Relaxed structures: R-3 NaBiO3(0001) on P4mm BaTiO3(100)

3 cells of NaBiO3(0001) on 5 of BaTiO3(100), with [1-210] along [011]; the film is strained by +1.7% and −2.4% in the plane and +0.4% along its normal. The learned potential PET-MAD placed the film on the substrate, for up to three pairs of terminations. DFT then relaxed up to 6 Å on each side of the interface, with the rest of the substrate held and the rest of the film rigid, and the same atoms of each slab alone.

The interface (25 Ba, 24 Bi, 24 Na, 147 O and 25 Ti atoms), relaxed in r2SCAN+rVV10:
245
Lattice="3.9762 4.0379 0 -11.9285 8.0758 0 0 0 53.76" pbc="T T F"
O 0.096 1.929 7.106
O -1.941 3.887 7.128
O 2.035 3.887 7.128
O -7.856 5.967 7.106
O -3.88 5.967 7.106
O 0.096 5.967 7.106
O -9.893 7.925 7.128
O -5.917 7.925 7.128
O -1.941 7.925 7.128
O -7.856 10.005 7.106
Ti -2.064 2.096 7.239
Ti 1.912 2.096 7.239
Ti -6.04 6.134 7.239
Ti -2.064 6.134 7.239
Ti -6.04 10.172 7.239
Ba -3.995 4.047 9.039
Ba -0.019 4.047 9.039
Ba 3.957 4.047 9.039
Ba -7.971 8.085 9.039
Ba -3.995 8.085 9.039
O -1.965 1.966 9.119
O -5.942 6.004 9.119
O -1.965 6.004 9.119
O -9.918 10.042 9.119
O -5.942 10.042 9.119
O 0.048 1.962 11.106
Ti -2.057 2.101 11.124
Ti 1.919 2.101 11.124
O -1.969 3.935 11.109
O 2.007 3.935 11.109
O -7.904 6 11.106
O -3.928 6 11.106
O 0.048 6 11.106
Ti -6.033 6.139 11.124
Ti -2.057 6.139 11.124
O -9.921 7.973 11.109
O -5.945 7.973 11.109
O -1.969 7.973 11.109
O -7.904 10.038 11.106
Ti -6.033 10.177 11.124
Ba 0 0.013 13.092
O -1.988 1.974 13.092
Ba -3.976 4.051 13.092
Ba 0 4.051 13.092
O -5.964 6.012 13.092
O -1.988 6.012 13.092
Ba -7.952 8.088 13.092
Ba -3.976 8.088 13.092
O -9.94 10.05 13.092
O -5.964 10.05 13.092
O 0 1.974 15.08
Ti -1.988 2.087 15.08
Ti 1.988 2.087 15.08
O -1.988 3.953 15.08
O 1.988 3.953 15.08
O -7.952 6.012 15.08
O -3.976 6.012 15.08
O 0 6.012 15.08
Ti -5.964 6.125 15.08
Ti -1.988 6.125 15.08
O -9.94 7.991 15.08
O -5.964 7.991 15.08
O -1.988 7.991 15.08
O -7.952 10.05 15.08
Ti -5.964 10.163 15.08
Ba 0 0.013 17.068
O -1.988 1.974 17.068
Ba -3.976 4.051 17.068
Ba 0 4.051 17.068
O -5.964 6.012 17.068
O -1.988 6.012 17.068
Ba -7.952 8.088 17.068
Ba -3.976 8.088 17.068
O -9.94 10.05 17.068
O -5.964 10.05 17.068
O 0 1.974 19.056
Ti -1.988 2.087 19.056
Ti 1.988 2.087 19.056
O -1.988 3.953 19.056
O 1.988 3.953 19.056
O -7.952 6.012 19.056
O -3.976 6.012 19.056
O 0 6.012 19.056
Ti -5.964 6.125 19.056
Ti -1.988 6.125 19.056
O -9.94 7.991 19.056
O -5.964 7.991 19.056
O -1.988 7.991 19.056
O -7.952 10.05 19.056
Ti -5.964 10.163 19.056
Ba -0.005 0.018 21.041
O -1.99 1.976 20.988
Ba -0.012 4.053 21.047
O -5.957 6 21.011
O -1.997 6.013 21.012
Ba -7.949 8.083 21.035
O -5.955 10.044 20.983
O -9.937 10.052 20.988
Ba -3.988 4.039 21.064
Ba -3.975 8.069 21.056
O 0.016 1.99 23.037
O 2.003 3.984 23.039
O -7.942 6.005 23.015
O -9.929 8.024 23.034
O -7.933 10.069 23.008
Ti -2.009 2.075 23.116
Ti 1.976 2.088 23.066
O -1.997 3.971 23.051
O -3.983 6.004 23.094
O 0.001 6.005 23.057
Ti -6.009 6.117 23.112
Ti -2.01 6.074 23.133
O -5.973 7.991 23.051
O -1.995 7.977 23.109
Ti -5.981 10.175 23.087
O -1.973 1.976 24.944
O -9.905 10.065 24.902
O -5.951 10.061 24.907
Ba -4.028 4.019 25.041
Ba 0.088 3.975 25.03
O -1.968 5.939 25.006
O -6.038 6.043 24.996
Ba -4.032 8.082 25.012
Ba -7.999 8.194 24.996
Ba 0.009 0.028 25.062
Na -1.796 5.525 27.193
Na -6.531 6.296 27.17
O 1.743 4.34 27.649
O -7.667 9.975 27.631
O 1.187 1.381 27.739
O -4.064 2.776 27.699
O -1.056 3.368 27.738
O -8.712 7.038 27.715
O -5.38 8.13 27.688
O -3.931 5.606 27.758
O -2.451 8.214 27.752
Na 3.747 3.89 28.569
Bi -2.426 2.1 28.729
Bi -9.026 8.823 28.765
Bi -5.956 9.748 28.897
Bi 0.64 3.047 28.971
Bi -3.902 7.33 28.956
Bi -4.784 4.217 29.138
O -0.73 1.763 29.981
O 2.385 2.436 29.996
O -10.246 7.524 29.968
O -7.376 8.62 30.045
O -3.03 3.614 30.113
O 0.452 4.824 30.052
O -4.389 9.032 30.111
O -5.035 6.039 30.19
O -2.201 7.07 30.201
Na -1.582 5.12 31.215
Na -6.993 6.584 31.214
Na 3.72 3.873 31.329
Na -2.511 2.094 32.025
Na -9.098 8.856 32.041
Na -3.805 7.481 32.129
O -1.086 3.691 33.047
O 2.03 4.1 33.04
O -6.387 5.037 33.047
O -3.272 5.446 33.04
O -8.574 6.792 33.04
O -7.713 10.421 33.047
O 0.764 1.149 33.052
O -0.562 6.533 33.052
O -5.863 7.879 33.052
Bi 0.586 2.967 34.061
Bi -4.715 4.313 34.061
Bi -6.04 9.697 34.061
Bi 3.656 3.902 34.417
Bi -1.645 5.248 34.417
Bi -6.947 6.594 34.417
O -0.499 1.683 35.425
O 2.212 2.769 35.438
O -3.089 4.115 35.438
O 0.028 4.524 35.43
O -5.274 5.87 35.43
O -1.824 7.066 35.425
O -10.575 7.216 35.43
O -7.125 8.412 35.425
O -4.415 9.499 35.438
Na -2.531 2.078 36.428
Na -3.857 7.462 36.428
Na -9.158 8.808 36.428
Na 0.588 2.996 37.278
Na -4.713 4.342 37.278
Na -6.038 9.726 37.278
O -1.445 3.392 38.283
O 2.007 4.588 38.278
O -6.747 4.738 38.283
O -3.295 5.934 38.278
O -0.179 6.343 38.271
O -8.597 7.28 38.278
O -5.481 7.689 38.271
O -10.783 9.035 38.271
O -8.072 10.122 38.283
Bi 3.679 3.864 39.292
Bi -1.623 5.21 39.292
Bi -6.924 6.556 39.292
Bi -2.529 2.108 39.648
Bi -3.854 7.492 39.648
Bi -9.156 8.838 39.648
O -0.855 1.383 40.661
O -2.708 3.926 40.656
O 0.003 5.013 40.669
O -5.298 6.359 40.669
O -2.181 6.767 40.661
O -10.6 7.705 40.669
O -7.482 8.113 40.661
O -4.033 9.31 40.656
O -9.334 10.656 40.656
Na 0.561 2.975 41.658
Na -4.74 4.321 41.658
Na -6.066 9.705 41.658
Na 3.666 3.928 42.523
Na -1.635 5.274 42.523
Na -6.937 6.62 42.523
O 1.128 1.448 43.547
O -0.197 6.832 43.547
O -5.499 8.178 43.547
O -1.127 3.244 43.55
O 1.635 4.353 43.557
O -6.428 4.59 43.55
O -3.666 5.699 43.557
O -8.968 7.045 43.557
O -7.754 9.974 43.55
Bi -2.532 2.101 44.657
Bi -3.857 7.485 44.657
Bi -9.159 8.831 44.657
Bi 0.54 3.039 44.831
Bi -4.762 4.385 44.831
Bi -6.087 9.769 44.831
O -0.847 1.904 45.923
O 2.169 2.351 45.924
O -3.132 3.697 45.924
O 0.358 4.804 45.928
O -4.944 6.15 45.928
O -2.173 7.288 45.923
O -10.245 7.496 45.928
O -7.474 8.634 45.923
O -4.458 9.081 45.924
Na 3.6 3.897 46.672
Na -1.701 5.244 46.672
Na -7.003 6.59 46.672

The strained slab of R-3 NaBiO3(0001) alone (24 Bi, 24 Na and 72 O atoms), relaxed in r2SCAN+rVV10:
120
Lattice="3.9762 4.0379 0 -11.9285 8.0758 0 0 0 33.6" pbc="T T F"
Na 3.728 3.85 6.985
Na -1.575 5.198 6.984
Na -6.876 6.542 6.985
O 1.185 1.363 7.728
O -1.1 3.153 7.732
O 1.67 4.294 7.727
O -6.401 4.497 7.731
O -3.633 5.639 7.726
O -0.14 6.746 7.728
O -8.935 6.985 7.725
O -5.442 8.092 7.727
O -7.727 9.88 7.731
Bi -2.488 2.02 8.822
Bi -3.815 7.403 8.822
Bi -9.117 8.748 8.822
Bi 0.583 2.958 8.995
Bi -4.719 4.303 8.995
Bi -6.044 9.687 8.994
O -0.818 1.814 10.102
O 2.222 2.267 10.105
O -3.08 3.614 10.106
O 0.392 4.738 10.096
O -4.911 6.083 10.095
O -2.145 7.197 10.102
O -10.213 7.429 10.095
O -7.446 8.542 10.101
O -4.406 8.997 10.105
Na 3.661 3.823 11.126
Na -1.64 5.168 11.126
Na -6.943 6.514 11.126
Na -2.5 2.085 12.002
Na -3.825 7.469 12.003
Na -9.126 8.816 12.002
O 0.755 1.136 12.996
O -1.095 3.678 12.991
O 2.021 4.087 12.984
O -6.396 5.024 12.991
O -3.281 5.433 12.984
O -0.57 6.519 12.996
O -8.582 6.778 12.984
O -5.872 7.865 12.996
O -7.722 10.408 12.991
Bi 0.578 2.953 14.005
Bi -4.724 4.299 14.005
Bi -6.049 9.683 14.005
Bi 3.648 3.889 14.361
Bi -1.654 5.235 14.361
Bi -6.955 6.581 14.361
O -0.507 1.669 15.369
O 2.204 2.756 15.382
O -3.098 4.102 15.382
O 0.019 4.511 15.374
O -5.282 5.856 15.374
O -1.833 7.053 15.369
O -10.584 7.202 15.374
O -7.134 8.399 15.369
O -4.423 9.486 15.382
Na -2.54 2.065 16.372
Na -3.865 7.449 16.372
Na -9.167 8.795 16.372
Na 0.58 2.983 17.222
Na -4.722 4.329 17.222
Na -6.047 9.712 17.222
O -1.454 3.379 18.227
O 1.998 4.575 18.222
O -6.756 4.725 18.227
O -3.304 5.921 18.222
O -0.188 6.33 18.215
O -8.605 7.267 18.222
O -5.49 7.676 18.215
O -10.791 9.022 18.215
O -8.081 10.109 18.227
Bi 3.67 3.851 19.236
Bi -1.631 5.197 19.236
Bi -6.933 6.543 19.236
Bi -2.537 2.095 19.592
Bi -3.863 7.478 19.592
Bi -9.164 8.824 19.592
O -0.864 1.37 20.605
O -2.716 3.913 20.6
O -0.005 4.999 20.613
O -5.307 6.345 20.613
O -2.19 6.754 20.605
O -10.608 7.691 20.613
O -7.491 8.1 20.605
O -4.042 9.296 20.6
O -9.343 10.642 20.6
Na 0.553 2.962 21.602
Na -4.749 4.308 21.602
Na -6.074 9.692 21.602
Na 3.658 3.915 22.467
Na -1.644 5.261 22.467
Na -6.946 6.607 22.467
O 1.119 1.435 23.491
O -1.135 3.231 23.494
O 1.627 4.339 23.501
O -6.437 4.577 23.494
O -3.675 5.685 23.501
O -0.206 6.818 23.491
O -8.976 7.031 23.501
O -5.508 8.164 23.491
O -7.762 9.961 23.494
Bi -2.54 2.088 24.601
Bi -3.866 7.471 24.601
Bi -9.167 8.818 24.601
Bi 0.531 3.026 24.775
Bi -4.771 4.372 24.775
Bi -6.096 9.756 24.775
O -0.856 1.891 25.867
O 2.161 2.337 25.868
O -3.141 3.683 25.868
O 0.349 4.791 25.872
O -4.953 6.137 25.872
O -2.181 7.275 25.867
O -10.254 7.483 25.872
O -7.483 8.621 25.867
O -4.466 9.067 25.868
Na 3.591 3.884 26.616
Na -1.71 5.23 26.616
Na -7.012 6.576 26.616

The interface (25 Ba, 24 Bi, 24 Na, 147 O and 25 Ti atoms), relaxed in r2SCAN+rVV10:
245
Lattice="3.9762 4.0379 0 -11.9285 8.0758 0 0 0 53.76" pbc="T T F"
Ba 0.01 0.02 7.341
O -1.995 1.968 7.296
Ba -3.966 4.058 7.341
Ba 0.01 4.058 7.341
O -5.971 6.006 7.296
O -1.995 6.006 7.296
Ba -7.943 8.096 7.341
Ba -3.966 8.096 7.341
O -9.947 10.044 7.296
O -5.971 10.044 7.296
O -0.008 1.98 9.206
Ti -1.972 2.074 9.189
Ti 2.004 2.074 9.189
O -1.99 3.969 9.199
O 1.986 3.969 9.199
O -7.961 6.018 9.206
O -3.985 6.017 9.206
O -0.009 6.017 9.206
Ti -5.949 6.112 9.189
Ti -1.972 6.112 9.189
O -9.942 8.007 9.199
O -5.966 8.007 9.199
O -1.99 8.007 9.199
O -7.961 10.056 9.206
Ti -5.949 10.15 9.189
Ba 0.004 0.014 11.246
O -1.99 1.972 11.236
Ba -3.973 4.052 11.246
Ba 0.004 4.052 11.246
O -5.966 6.01 11.236
O -1.99 6.01 11.236
Ba -7.949 8.089 11.246
Ba -3.973 8.089 11.246
O -9.943 10.048 11.236
O -5.966 10.048 11.236
O 0 1.974 13.206
Ti -1.988 2.087 13.206
Ti 1.988 2.087 13.206
O -1.988 3.953 13.206
O 1.988 3.953 13.206
O -7.952 6.012 13.206
O -3.976 6.012 13.206
O 0 6.012 13.206
Ti -5.964 6.125 13.206
Ti -1.988 6.125 13.206
O -9.94 7.991 13.206
O -5.964 7.991 13.206
O -1.988 7.991 13.206
O -7.952 10.05 13.206
Ti -5.964 10.163 13.206
Ba 0 0.013 15.194
O -1.988 1.974 15.194
Ba -3.976 4.051 15.194
Ba 0 4.051 15.194
O -5.964 6.012 15.194
O -1.988 6.012 15.194
Ba -7.952 8.088 15.194
Ba -3.976 8.088 15.194
O -9.94 10.05 15.194
O -5.964 10.05 15.194
O 0 1.974 17.183
Ti -1.988 2.087 17.183
Ti 1.988 2.087 17.183
O -1.988 3.953 17.183
O 1.988 3.953 17.183
O -7.952 6.012 17.183
O -3.976 6.012 17.183
O 0 6.012 17.183
Ti -5.964 6.125 17.183
Ti -1.988 6.125 17.183
O -9.94 7.991 17.183
O -5.964 7.991 17.183
O -1.988 7.991 17.183
O -7.952 10.05 17.183
Ti -5.964 10.163 17.183
Ba 0 0.013 19.171
O -1.988 1.974 19.171
Ba -3.976 4.051 19.171
Ba 0 4.051 19.171
O -5.964 6.012 19.171
O -1.988 6.012 19.171
Ba -7.952 8.088 19.171
Ba -3.976 8.088 19.171
O -9.94 10.05 19.171
O -5.964 10.05 19.171
O -2.007 3.918 21.148
O 1.999 3.96 21.137
O -7.893 6.024 21.141
O -3.958 5.977 21.146
Ti -2.078 6.088 21.133
O -9.896 8.018 21.127
O -7.874 10.082 21.145
Ti -5.991 10.221 21.102
O 0.043 1.975 21.171
Ti -2.085 2.068 21.171
Ti 1.924 2.109 21.155
O 0.002 5.973 21.175
Ti -6.001 6.169 21.176
O -1.99 7.927 21.201
O -5.922 8 21.152
O -9.875 10.086 23.125
O -5.857 10.131 23.101
Ba -0.024 0.035 23.205
O -2.024 1.938 23.16
Ba -0.075 3.974 23.171
O -2.082 5.859 23.198
O -5.926 6.071 23.166
Ba -3.928 8.122 23.204
Ba -7.895 8.203 23.151
Ba -4.096 3.948 23.255
Ti -5.873 10.328 24.93
O -9.798 8.111 25.021
Ti -2.172 1.938 25.124
O 0.136 1.951 25.089
Ti 1.93 2.074 25.076
O 2.009 3.942 25.072
Ti -2.217 5.933 25.069
O -7.851 6.085 25.084
Ti -6.02 6.357 25.114
O -2.064 7.7 25.111
O -5.874 8.101 25.089
O -7.704 10.117 25.116
O -1.981 3.793 25.205
O -4.088 5.834 25.206
O 0.016 5.853 25.166
Na -0.092 3.632 26.573
Na -5.478 4.219 27.101
Na -7.222 9.557 27.238
O 1.845 2.405 27.323
O -1.894 1.539 27.389
O -6.149 6.313 27.479
O -7.426 11.745 27.52
O -8.54 7.956 27.583
O -5.069 9.24 27.665
O -0.893 5.255 27.76
O -3.027 6.822 27.802
O -3.51 4.035 27.852
Bi 2.782 3.908 28.6
Bi -4.777 7.435 28.645
Bi -10.07 8.824 28.67
Bi 0.614 6.264 28.769
Bi -7.888 6.488 28.873
Bi -2.448 5.288 29.166
O 0.134 1.059 29.807
O 1.19 4.51 29.798
O -8.937 10.224 29.784
O -6.462 7.663 29.898
O -9.486 7.283 30.03
O -3.684 8.781 29.97
O -2.231 3.422 30.138
O -4.199 5.941 30.101
O -0.994 6.393 30.206
Na -0.18 3.009 31.011
Na -6.958 9.739 30.983
Na -5.63 4.393 31.059
Na 0.609 6.136 31.949
Na -4.714 7.465 31.884
Na -10.006 8.769 31.888
O -1.33 1.68 32.896
O 1.38 2.767 32.884
O -3.921 4.113 32.884
O -0.806 4.521 32.891
O -6.107 5.867 32.891
O -2.655 7.063 32.896
O -7.957 8.409 32.896
O -5.247 9.496 32.884
O -7.433 11.251 32.891
Bi 2.823 3.9 33.905
Bi -2.478 5.246 33.905
Bi -7.78 6.592 33.905
Bi -0.247 2.964 34.261
Bi -5.548 4.31 34.261
Bi -6.874 9.694 34.261
O -0.068 1.146 35.269
O -1.92 3.688 35.275
O 1.197 4.097 35.282
O -7.221 5.034 35.275
O -4.104 5.443 35.282
O -1.393 6.53 35.269
O -9.406 6.789 35.282
O -6.695 7.876 35.269
O -8.547 10.418 35.275
Na 0.639 6.134 36.272
Na -4.662 7.48 36.272
Na -9.964 8.826 36.272
Na 2.821 3.871 37.123
Na -2.48 5.216 37.123
Na -7.782 6.562 37.123
O -1.712 1.869 38.115
O 1.403 2.278 38.122
O -3.898 3.624 38.122
O -0.446 4.82 38.127
O -5.748 6.166 38.127
O -3.038 7.253 38.115
O -11.049 7.512 38.127
O -8.339 8.599 38.115
O -5.224 9.008 38.122
Bi -0.269 3.002 39.136
Bi -5.571 4.348 39.136
Bi -6.896 9.732 39.136
Bi 0.637 6.104 39.492
Bi -4.665 7.45 39.492
Bi -9.966 8.796 39.492
O 0.289 1.445 40.505
O -1.895 3.2 40.513
O 0.816 4.287 40.5
O -4.486 5.633 40.5
O -1.036 6.829 40.505
O -9.787 6.978 40.5
O -6.338 8.175 40.505
O -3.221 8.584 40.513
O -8.522 9.93 40.513
Na 2.848 3.891 41.503
Na -2.453 5.237 41.503
Na -7.755 6.583 41.503
Na -0.256 2.938 42.367
Na -5.558 4.284 42.367
Na -6.883 9.668 42.367
O -1.694 1.381 43.391
O 1.774 2.514 43.401
O -3.527 3.86 43.401
O -0.765 4.968 43.394
O -6.067 6.314 43.394
O -3.02 6.764 43.391
O -8.321 8.111 43.391
O -4.853 9.244 43.401
O -7.392 11.698 43.394
Bi 0.64 6.111 44.501
Bi -4.662 7.457 44.501
Bi -9.963 8.803 44.501
Bi 2.87 3.827 44.675
Bi -2.431 5.173 44.675
Bi -7.733 6.519 44.675
O 0.281 0.924 45.767
O -2.249 3.408 45.772
O 1.24 4.516 45.768
O -4.061 5.862 45.768
O -1.044 6.308 45.767
O -9.363 7.208 45.768
O -6.346 7.654 45.767
O -3.575 8.792 45.772
O -8.876 10.138 45.772
Na -0.19 2.969 46.516
Na -5.492 4.315 46.516
Na -6.817 9.699 46.516
